Relaxed point defects in TaHfAl4 (P63mc)

Each is one defect in a periodic cell, named by the atoms that it adds and removes. Nearby atoms may have rearranged, and its site needn't be the most stable one. Unless it was free, the lattice is the bulk crystal's, which may come from another functional.

One interstitial H atom (Al8HHf2Ta2), relaxed in r2SCAN with the lattice free:
13
Lattice="2.5896 4.4853 0 2.5929 -4.4872 0.002 -0.0032 0.0019 -8.5299" pbc="T T T"
Ta 2.59 -1.485 -7.948
Al 1.33 0.774 -6.387
Al 3.857 0.774 -6.383
Al 2.593 2.962 -6.387
Hf 2.591 -1.486 -4.783
Al 0.006 0.007 -4.291
Ta 2.542 1.533 -3.734
Al 2.567 -2.962 -2.199
Al 3.858 -0.727 -2.199
Al 1.325 -0.755 -2.145
H 3.655 -2.1 -0.761
Hf 2.691 1.447 -0.495
Al 0.025 -0.004 -0.004
